Relaxed structures from a DFT study of N on O's site in LaAlO3 (R-3c)

They can include metastable forms and reference structures, such as a clean host or a free molecule. Learned potentials proposed many of the starting structures, and made any amorphous part.

A periodic cell (Al32La32NO95, charge -1), relaxed in DD-r2SCAN (22.6% exact exchange):
160
Lattice="0 0 -13.0462 0 -12.3347 4.3487 -10.6821 6.1673 4.3487" pbc="T T T"
Al 0 -0.001 -13.038
La 0.001 -3.077 -11.953
La -2.662 1.535 -11.952
Al -2.664 -1.538 -10.868
O -1.262 -7.064 -9.783
O -0.145 -4.617 -9.796
O -3.933 -2.44 -9.783
O -1.265 -2.184 -9.778
O -2.826 0.005 -9.79
O -6.604 2.188 -9.783
Al -0.008 -3.09 -8.693
Al -2.677 1.539 -8.691
O -1.413 -8.619 -7.609
O -2.523 -6.18 -7.602
La -0.002 -6.166 -7.607
O -4.082 -3.992 -7.614
O -1.42 -3.757 -7.621
O -6.741 -3.725 -7.597
O -5.194 -1.547 -7.606
La -2.667 -1.548 -7.607
O -6.76 0.634 -7.612
O -1.469 0.624 -7.584
O -4.106 0.903 -7.62
O -7.867 3.075 -7.597
O -9.415 5.261 -7.62
Al -2.673 -4.634 -6.523
Al -5.348 0 -6.525
O -1.249 -10.153 -5.422
O -3.927 -9.888 -5.436
O -5.488 -7.708 -5.449
La -2.662 -7.714 -5.429
O -0.147 -7.701 -5.449
O -9.274 -5.522 -5.434
O -3.933 -5.526 -5.437
O -6.602 -5.266 -5.435
O -1.264 -5.267 -5.431
O -8.161 -3.079 -5.443
La -5.346 -3.084 -5.44
O -2.823 -3.085 -5.44
La -0.002 -3.076 -5.436
O -6.605 -0.897 -5.436
O -1.278 -0.902 -5.425
O -9.27 -0.631 -5.439
O -3.941 -0.64 -5.432
O -5.496 1.545 -5.439
La -2.674 1.54 -5.436
La -8.013 1.552 -5.429
O -9.275 3.752 -5.419
Al -5.339 -6.171 -4.355
Al -8.015 -1.538 -4.354
Al 0 -6.174 -4.346
Al -2.674 -1.541 -4.347
Al -5.349 3.088 -4.345
O -2.53 -9.256 -3.255
La -5.34 -9.247 -3.259
O -4.076 -7.071 -3.269
O -6.74 -6.832 -3.286
O -1.417 -6.8 -3.262
O -10.535 -4.627 -3.261
La -8.008 -4.628 -3.258
O -5.192 -4.63 -3.261
La -2.669 -4.629 -3.261
O -6.751 -2.44 -3.269
O -1.409 -2.445 -3.26
O -9.433 -2.174 -3.286
O -4.08 -2.186 -3.262
O -7.861 -0.001 -3.259
La -5.344 0.004 -3.261
O -2.526 -0.001 -3.253
La -0.001 -0.005 -3.265
O -9.424 2.173 -3.269
O -4.083 2.181 -3.262
O -6.749 2.435 -3.262
O -10.584 4.574 -3.224
Al -0.002 -12.33 -2.174
Al -8.004 -7.707 -2.181
Al -2.666 -7.714 -2.176
Al -10.676 -3.081 -2.18
Al -5.341 -3.081 -2.175
Al -8.012 1.55 -2.177
O -3.937 -8.604 -1.085
O -6.601 -8.35 -1.087
O -1.268 -8.348 -1.074
O -8.105 -6.152 -1.145
La -5.348 -6.162 -1.086
O -2.818 -6.164 -1.093
La -0.001 -6.177 -1.093
O -6.592 -3.97 -1.095
O -1.26 -3.982 -1.084
O -9.24 -3.694 -1.138
O -3.928 -3.723 -1.083
La -8.009 -1.54 -1.086
O -5.487 -1.533 -1.091
La -2.669 -1.538 -1.082
O -0.15 -1.541 -1.088
O -9.274 0.649 -1.086
O -3.932 0.646 -1.084
O -6.601 0.907 -1.084
O -8.162 3.084 -1.088
La -5.35 3.089 -1.093
O -0.192 -10.805 -1.036
La -10.642 -6.151 -1.026
Al -0.006 -9.256 0.006
Al -8.016 -4.622 0.001
Al -2.663 -4.628 0.001
Al -5.339 0.006 0.003
Al -8.018 4.619 0.008
O -1.415 -9.879 1.111
O -5.183 -7.714 1.096
La -2.672 -7.708 1.085
La -8.049 -7.645 1.088
O -6.683 -5.509 1.052
O -1.4 -5.532 1.081
N -9.413 -5.285 1.087
O -4.05 -5.276 1.096
La -10.648 -3.145 1.088
La -5.339 -3.091 1.085
O -2.516 -3.088 1.093
O -7.819 -3.043 1.063
O -9.415 -0.896 1.082
O -4.078 -0.902 1.085
O -1.417 -0.651 1.073
O -6.743 -0.619 1.096
O -10.535 1.535 1.097
La -8.017 1.542 1.086
O -5.183 1.544 1.091
O -6.743 3.724 1.075
O -9.41 3.961 1.11
Al -2.673 -10.789 2.18
Al -5.333 -6.164 2.17
Al -8.007 -1.538 2.169
Al -10.681 3.079 2.181
O -6.624 -7.052 3.248
La -8.047 -4.653 3.202
O -1.264 -11.432 3.269
O -2.829 -9.247 3.264
O -9.313 -6.849 3.319
O -3.94 -6.809 3.273
O -5.488 -4.622 3.255
La -2.672 -4.625 3.262
O -9.277 -2.453 3.25
O -6.603 -2.176 3.267
O -8.167 -0.002 3.261
La -5.341 -0.002 3.262
O -9.275 2.44 3.274
La -8.013 4.626 3.262
Al -5.348 -3.089 4.346
Al -2.675 -7.713 4.353
Al -8.016 1.538 4.353
O -4.081 -8.352 5.436
O -7.862 -6.178 5.448
La -5.349 -6.165 5.431
O -9.421 -3.985 5.437
La -8.011 -1.553 5.429
O -10.525 -1.545 5.437
O -9.423 0.899 5.434
Al -5.336 -9.25 6.52
Al -8.012 -4.626 6.516
Al -10.677 0.001 6.52
La -10.681 -3.087 7.611

A periodic cell (Al32La32NO95, charge +3), relaxed in r2SCAN:
160
Lattice="0 0 -13.1111 0 -12.3986 4.3704 -10.7375 6.1993 4.3704" pbc="T T T"
La -0.222 -0.146 -9.957
O -1.267 -7.096 -9.83
La -2.666 -4.659 -9.816
O -0.119 -4.66 -9.822
O -1.325 -2.287 -9.838
La -5.37 0.012 -9.823
O -2.797 -0.01 -9.848
Al -5.363 -3.094 -8.724
Al -2.677 1.546 -8.747
O -1.437 -8.663 -7.681
O -4.076 -3.998 -7.665
O -6.78 0.612 -7.665
O -4.086 0.875 -7.664
O -7.863 3.051 -7.662
La -5.335 3.068 -7.677
La -5.358 -6.198 -7.641
O -2.519 -6.197 -7.641
O -1.382 -3.731 -7.615
O -5.212 -1.576 -7.599
La -2.733 -1.578 -7.635
La -8.053 -1.54 -7.638
O -1.382 0.646 -7.641
O -9.459 5.273 -7.65
Al -0.086 -9.292 -6.593
Al -2.685 -4.648 -6.55
Al -5.37 -0.001 -6.551
Al -8.072 4.515 -6.647
Al -8.056 -4.651 -6.544
Al -0.126 -0.088 -6.478
O -1.284 -10.174 -5.455
O -3.96 -9.954 -5.463
La -2.704 -7.739 -5.479
O -0.162 -7.74 -5.495
O -3.97 -5.558 -5.478
O -9.328 -5.532 -5.454
O -8.188 -3.103 -5.457
O -2.851 -3.092 -5.467
La -8.062 1.503 -5.462
O -5.531 1.601 -5.511
La -2.713 1.566 -5.453
O -9.332 3.771 -5.49
O -5.543 -7.756 -5.418
O -6.662 -5.316 -5.442
O -1.285 -5.294 -5.436
La -0.003 -3.157 -5.439
La -5.37 -3.101 -5.449
O -6.639 -0.877 -5.433
O -1.271 -0.931 -5.41
O -9.329 -0.674 -5.449
O -3.947 -0.611 -5.448
Al -5.377 -6.19 -4.359
Al 0 -6.206 -4.375
Al -8.054 -1.561 -4.352
Al -2.699 -1.559 -4.353
Al -10.73 3.091 -4.373
O -2.572 -9.31 -3.262
O -4.106 -7.092 -3.271
O -1.396 -6.899 -3.282
O -10.604 -4.675 -3.251
La -2.68 -4.651 -3.285
La -8.063 -4.629 -3.345
O -5.208 -4.645 -3.291
O -6.791 -2.46 -3.253
O -1.437 -2.487 -3.266
O -4.116 -2.188 -3.29
La -10.736 -0.005 -3.279
O -7.939 -0.011 -3.259
La -5.364 0.004 -3.28
O -2.532 -0.024 -3.254
O -9.449 2.233 -3.283
O -4.084 2.179 -3.318
O -6.77 2.416 -3.29
La -8.041 4.547 -3.25
O -10.558 4.739 -3.327
La -0.102 -9.208 -3.25
O -6.841 -6.785 -3.165
O -9.46 -2.253 -3.236
La -0.008 0.005 -3.24
Al -2.689 -7.751 -2.185
Al -5.337 -3.096 -2.192
Al -0.001 -3.101 -2.194
Al -2.684 1.541 -2.2
Al -8.053 1.551 -2.187
O -0.031 -10.837 -1.246
O -3.983 -8.614 -1.094
O -1.275 -8.425 -1.104
La -5.257 -6.246 -1.119
O -2.792 -6.201 -1.103
O -6.541 -4.034 -1.099
O -1.239 -3.993 -1.057
O -9.343 -3.694 -1.051
O -3.909 -3.744 -1.121
O -5.503 -1.552 -1.078
La -2.676 -1.546 -1.117
O -0.127 -1.528 -1.131
La -8.012 -1.444 -1.089
O -9.34 0.679 -1.095
O -3.96 0.664 -1.097
O -6.66 0.88 -1.092
O -8.181 3.117 -1.113
O -6.716 -8.287 -1.04
O -8.565 -5.886 -0.857
N -9.397 -4.848 -0.164
Al -5.374 -9.292 0.003
Al -2.68 -4.653 -0.004
Al -5.366 0.013 -0.001
Al -7.629 -4.492 0.155
O -1.392 -10.005 1.034
O -1.432 -0.702 1.048
O -9.498 4.02 1.022
O -5.215 -7.774 1.121
La -2.671 -7.756 1.108
O -1.42 -5.541 1.106
O -4.126 -5.312 1.061
O -2.59 -3.112 1.098
La -0.028 -3.149 1.058
La -5.224 -3.027 1.149
O -9.449 -0.93 1.057
O -4.089 -0.873 1.097
O -6.767 -0.629 1.11
O -10.591 1.531 1.109
La -8.044 1.558 1.107
O -5.223 1.569 1.075
La -2.719 1.555 1.062
O -6.809 3.752 1.12
O -6.83 -5.636 1.173
O -7.801 -3.079 1.162
Al -5.352 -6.213 2.209
Al -0.003 -6.208 2.19
Al -2.71 -1.569 2.173
Al -8.034 -1.529 2.206
Al -5.379 3.1 2.189
O -9.268 -6.761 3.13
O -2.828 -9.287 3.239
La -8.06 4.65 3.24
O -1.268 -11.485 3.279
La -5.361 -9.301 3.284
La -0.007 -9.293 3.263
O -6.598 -7.107 3.329
O -3.935 -6.832 3.281
O -5.501 -4.629 3.268
O -9.318 -2.425 3.279
O -3.975 -2.421 3.281
O -6.639 -2.162 3.337
La -10.733 0.002 3.284
O -8.22 0.019 3.258
O -6.628 2.178 3.272
O -9.307 2.479 3.267
La -8.009 -4.61 3.399
Al -8.041 -7.74 4.354
Al -2.686 -7.74 4.361
Al -10.721 -3.097 4.353
Al -8.045 1.535 4.355
Al -10.736 6.196 4.357
O -4.109 -8.386 5.466
O -7.939 -6.199 5.458
O -9.464 -4.001 5.453
O -6.778 -3.777 5.468
O -10.611 -1.56 5.466
O -9.467 0.89 5.459

A periodic cell (Al32La32NO95, net moment 1 μB), relaxed in r2SCAN:
160
Lattice="0 0 -13.1111 0 -12.3986 4.3704 -10.7375 6.1993 4.3704" pbc="T T T"
La -2.681 1.546 -12.014
Al -2.682 -1.55 -10.925
O -0.154 -4.644 -9.851
La 0 -9.299 -9.829
O -1.26 -7.109 -9.825
O -3.943 -2.456 -9.822
O -1.259 -2.187 -9.837
La -5.364 0.004 -9.832
O -2.837 0.003 -9.84
O -6.627 2.192 -9.826
Al -5.368 -3.098 -8.739
Al -0.008 -3.113 -8.739
O -1.437 -3.77 -7.67
O -4.106 0.905 -7.655
La -5.369 3.096 -7.652
O -9.479 5.271 -7.656
O -1.422 -8.671 -7.647
O -2.534 -6.216 -7.638
La -0.004 -6.208 -7.647
O -4.114 -4.022 -7.648
O -5.21 -1.557 -7.637
La -2.682 -1.559 -7.65
La -8.053 -1.547 -7.645
O -6.792 0.631 -7.65
O -1.425 0.628 -7.647
O -7.903 3.086 -7.638
Al -2.688 -4.657 -6.558
Al -5.367 -0.002 -6.555
Al -8.046 4.646 -6.569
Al -0.001 -9.306 -6.547
Al -0.03 -0.011 -6.538
O -1.258 -10.21 -5.452
O -3.942 -9.932 -5.462
La -2.683 -7.753 -5.463
O -5.519 -7.744 -5.482
O -0.154 -7.745 -5.468
O -9.311 -5.556 -5.454
O -3.943 -5.559 -5.454
O -6.627 -5.282 -5.468
O -1.261 -5.286 -5.463
O -8.209 -3.093 -5.47
La -5.368 -3.099 -5.464
O -2.84 -3.097 -5.474
La -0.006 -3.107 -5.467
O -6.631 -0.906 -5.457
O -9.316 -0.634 -5.458
O -3.945 -0.634 -5.461
La -8.054 1.547 -5.465
O -5.523 1.553 -5.472
La -2.694 1.552 -5.456
La -10.718 6.18 -5.464
O -1.264 -0.916 -5.442
O -9.313 3.758 -5.444
Al -2.678 -10.851 -4.37
Al -5.366 -6.204 -4.378
Al 0 -6.199 -4.37
Al -8.052 -1.553 -4.367
Al -2.687 -1.551 -4.368
Al -5.372 3.099 -4.372
O -2.526 -9.307 -3.264
La -0.003 -9.277 -3.252
O -4.108 -7.121 -3.281
O -6.788 -6.863 -3.313
O -1.422 -6.847 -3.284
O -10.577 -4.662 -3.263
La -8.047 -4.657 -3.283
O -5.214 -4.661 -3.271
La -2.687 -4.652 -3.278
O -6.79 -2.47 -3.279
O -1.434 -2.472 -3.272
O -9.473 -2.2 -3.276
O -4.112 -2.192 -3.287
O -7.894 -0.011 -3.267
La -5.37 0 -3.276
O -2.529 -0.001 -3.268
O -9.479 2.166 -3.286
O -4.113 2.185 -3.276
O -6.798 2.452 -3.293
La -8.066 4.634 -3.293
O -10.62 4.595 -3.242
Al -2.687 -7.748 -2.184
Al -5.366 -3.099 -2.187
Al -0.003 -3.097 -2.189
Al -8.055 1.547 -2.188
O -8.165 -6.185 -1.155
O -0.205 -10.85 -1.055
O -3.946 -8.653 -1.083
O -6.627 -8.389 -1.101
O -1.262 -8.374 -1.087
La -5.373 -6.205 -1.1
O -2.843 -6.19 -1.106
La -0.002 -6.194 -1.089
O -6.616 -4.003 -1.09
O -1.255 -4.007 -1.078
O -9.318 -3.738 -1.077
O -3.938 -3.726 -1.098
La -8.05 -1.547 -1.088
O -5.527 -1.54 -1.097
La -2.683 -1.547 -1.093
O -0.156 -1.543 -1.107
O -9.313 0.644 -1.084
O -3.944 0.641 -1.086
O -6.629 0.923 -1.093
O -8.214 3.111 -1.113
La -5.371 3.102 -1.093
Al -0.01 -9.298 0.01
Al -8.028 -4.636 -0.017
Al -2.689 -4.65 -0.002
Al -5.367 0.007 0.002
La -0.004 -12.392 1.095
O -1.432 -9.921 1.11
O -5.224 -7.755 1.098
La -2.693 -7.748 1.096
O -6.809 -5.571 1.096
O -1.433 -5.571 1.094
N -9.464 -5.311 1.089
O -4.123 -5.294 1.075
O -7.851 -3.063 1.077
La -5.36 -3.092 1.092
O -2.534 -3.109 1.102
La -0.003 -3.102 1.089
O -9.476 -0.912 1.094
O -4.107 -0.914 1.095
O -6.788 -0.613 1.097
O -1.424 -0.65 1.081
O -10.586 1.545 1.101
La -8.056 1.553 1.091
O -5.204 1.552 1.096
O -6.801 3.73 1.091
O -9.488 4.014 1.066
Al -2.687 -10.845 2.192
Al -5.376 -6.2 2.185
Al -0.002 -6.201 2.185
Al -8.045 -1.54 2.182
O -1.259 -11.48 3.282
O -2.849 -9.295 3.28
O -6.624 -7.107 3.29
O -9.306 -6.815 3.257
O -3.944 -6.83 3.272
La -2.687 -4.652 3.277
La -8.049 -4.625 3.287
O -5.525 -4.64 3.267
O -9.319 -2.469 3.27
O -6.63 -2.176 3.286
O -8.216 0.004 3.275
O -9.309 2.472 3.27
Al -2.688 -7.753 4.372
Al -8.053 -7.745 4.362
Al -8.054 1.549 4.368
Al -10.736 6.197 4.37
O -4.112 -8.39 5.453
O -7.903 -6.202 5.467
La -5.37 -6.202 5.46
O -9.479 -4.011 5.467
O -6.795 -3.739 5.456
O -10.575 -1.551 5.468
O -9.481 0.907 5.452
Al -5.367 -9.299 6.552
Al -8.054 -4.648 6.556
La -8.051 -7.748 7.642

A periodic cell (Al32La32NO95, charge -1), relaxed in r2SCAN:
160
Lattice="0 0 -13.1111 0 -12.3986 4.3704 -10.7375 6.1993 4.3704" pbc="T T T"
Al 0 -0.001 -13.103
La 0.001 -3.092 -12.012
La -2.676 1.543 -12.011
Al -2.677 -1.546 -10.922
O -0.158 -4.645 -9.839
O -1.264 -2.188 -9.83
O -2.852 0.002 -9.833
Al -0.009 -3.106 -8.736
Al -2.691 1.547 -8.734
O -1.435 -3.761 -7.657
O -4.135 0.922 -7.657
O -9.471 5.281 -7.654
O -1.428 -8.671 -7.643
O -4.109 -8.38 -7.646
O -2.524 -6.208 -7.646
La -0.002 -6.198 -7.645
O -4.111 -4.02 -7.648
O -6.784 -3.731 -7.635
O -5.209 -1.551 -7.649
La -2.681 -1.556 -7.645
O -6.803 0.63 -7.645
O -1.484 0.62 -7.617
O -7.896 3.094 -7.64
Al -2.687 -4.658 -6.556
Al -5.376 0 -6.558
O -3.939 -9.932 -5.467
O -5.528 -7.752 -5.47
La -2.676 -7.755 -5.456
O -0.159 -7.745 -5.472
O -3.945 -5.569 -5.465
O -6.628 -5.286 -5.467
O -1.263 -5.287 -5.461
O -8.215 -3.099 -5.465
La -5.373 -3.101 -5.468
O -2.85 -3.105 -5.462
La -0.001 -3.091 -5.463
O -6.631 -0.916 -5.464
O -1.276 -0.921 -5.453
O -9.31 -0.627 -5.471
O -3.953 -0.635 -5.463
O -5.536 1.549 -5.46
La -2.689 1.548 -5.463
La -8.055 1.559 -5.456
O -1.248 -10.219 -5.449
O -9.316 3.757 -5.448
Al -5.366 -6.203 -4.377
Al 0.001 -6.206 -4.368
Al -8.056 -1.546 -4.375
Al -2.688 -1.549 -4.369
Al -5.377 3.104 -4.366
La -5.368 -9.294 -3.276
O -2.533 -9.301 -3.276
O -4.105 -7.114 -3.281
O -6.782 -6.852 -3.301
O -1.431 -6.822 -3.277
La -8.05 -4.652 -3.274
La -2.683 -4.652 -3.277
O -10.578 -4.648 -3.282
O -5.207 -4.65 -3.283
O -6.794 -2.46 -3.28
O -1.424 -2.465 -3.272
O -9.49 -2.171 -3.302
O -4.109 -2.183 -3.277
O -7.89 0.003 -3.281
La -5.372 0.004 -3.277
O -2.527 0.003 -3.274
La -0.001 -0.005 -3.281
O -9.48 2.176 -3.281
O -4.112 2.185 -3.274
O -6.793 2.466 -3.277
O -10.626 4.602 -3.246
Al -0.002 -12.393 -2.185
Al -2.68 -7.754 -2.187
Al -8.045 -7.748 -2.192
Al -10.732 -3.097 -2.191
Al -5.369 -3.097 -2.186
Al 0.001 -3.105 -2.178
Al -8.054 1.559 -2.188
O -3.95 -8.663 -1.091
O -6.628 -8.385 -1.096
O -1.268 -8.385 -1.083
O -8.16 -6.188 -1.144
La -5.376 -6.195 -1.091
O -2.844 -6.2 -1.093
La -0.001 -6.21 -1.099
O -6.618 -4.005 -1.101
O -1.258 -4.018 -1.09
O -9.281 -3.707 -1.148
O -3.941 -3.735 -1.093
O -0.163 -1.553 -1.088
La -8.05 -1.548 -1.092
O -5.527 -1.544 -1.091
La -2.682 -1.547 -1.087
O -9.315 0.638 -1.093
O -3.945 0.635 -1.091
O -6.628 0.919 -1.094
O -8.216 3.096 -1.088
La -5.377 3.105 -1.098
O -0.204 -10.865 -1.036
La -10.697 -6.183 -1.032
Al -0.006 -9.303 0.007
Al -2.677 -4.652 0.001
Al -8.058 -4.646 0.001
Al -5.366 0.006 0.003
Al -8.06 4.643 0.008
O -1.429 -9.916 1.118
O -5.198 -7.75 1.097
La -8.09 -7.686 1.093
La -2.686 -7.747 1.09
O -1.415 -5.568 1.091
O -6.727 -5.545 1.062
N -9.47 -5.297 1.093
O -4.079 -5.288 1.103
La -10.703 -3.16 1.093
O -7.849 -3.055 1.063
La -5.366 -3.106 1.09
O -2.517 -3.1 1.093
O -9.47 -0.907 1.091
O -4.106 -0.914 1.094
O -6.785 -0.608 1.103
O -1.431 -0.64 1.081
O -10.578 1.547 1.097
La -8.059 1.551 1.091
O -5.198 1.556 1.091
O -6.786 3.735 1.085
O -9.467 3.997 1.117
Al -2.687 -10.845 2.191
Al -5.36 -6.196 2.182
Al -8.048 -1.546 2.18
La -8.089 -4.678 3.218
O -1.263 -11.484 3.281
O -2.856 -9.3 3.286
O -6.65 -7.103 3.263
O -1.261 -7.116 3.278
O -9.353 -6.877 3.33
O -3.952 -6.836 3.285
O -5.528 -4.65 3.276
La -2.686 -4.649 3.278
O -9.318 -2.48 3.265
O -3.946 -2.467 3.278
O -6.63 -2.18 3.279
O -8.221 -0.005 3.283
La -5.368 -0.002 3.278
O -6.63 2.184 3.278
O -9.315 2.46 3.286
La -8.054 4.65 3.278
Al -2.689 -7.753 4.375
Al -5.376 -3.105 4.367
Al -8.058 1.546 4.375
O -7.892 -6.206 5.47
La -5.376 -6.197 5.458
O -9.478 -4.013 5.468
La -8.052 -1.561 5.456
O -10.568 -1.549 5.459
O -9.48 0.918 5.462
Al -8.053 -4.65 6.548
Al -5.364 -9.298 6.552
Al -10.733 0.001 6.552
O -9.315 -5.565 7.648
La -10.736 -3.104 7.649
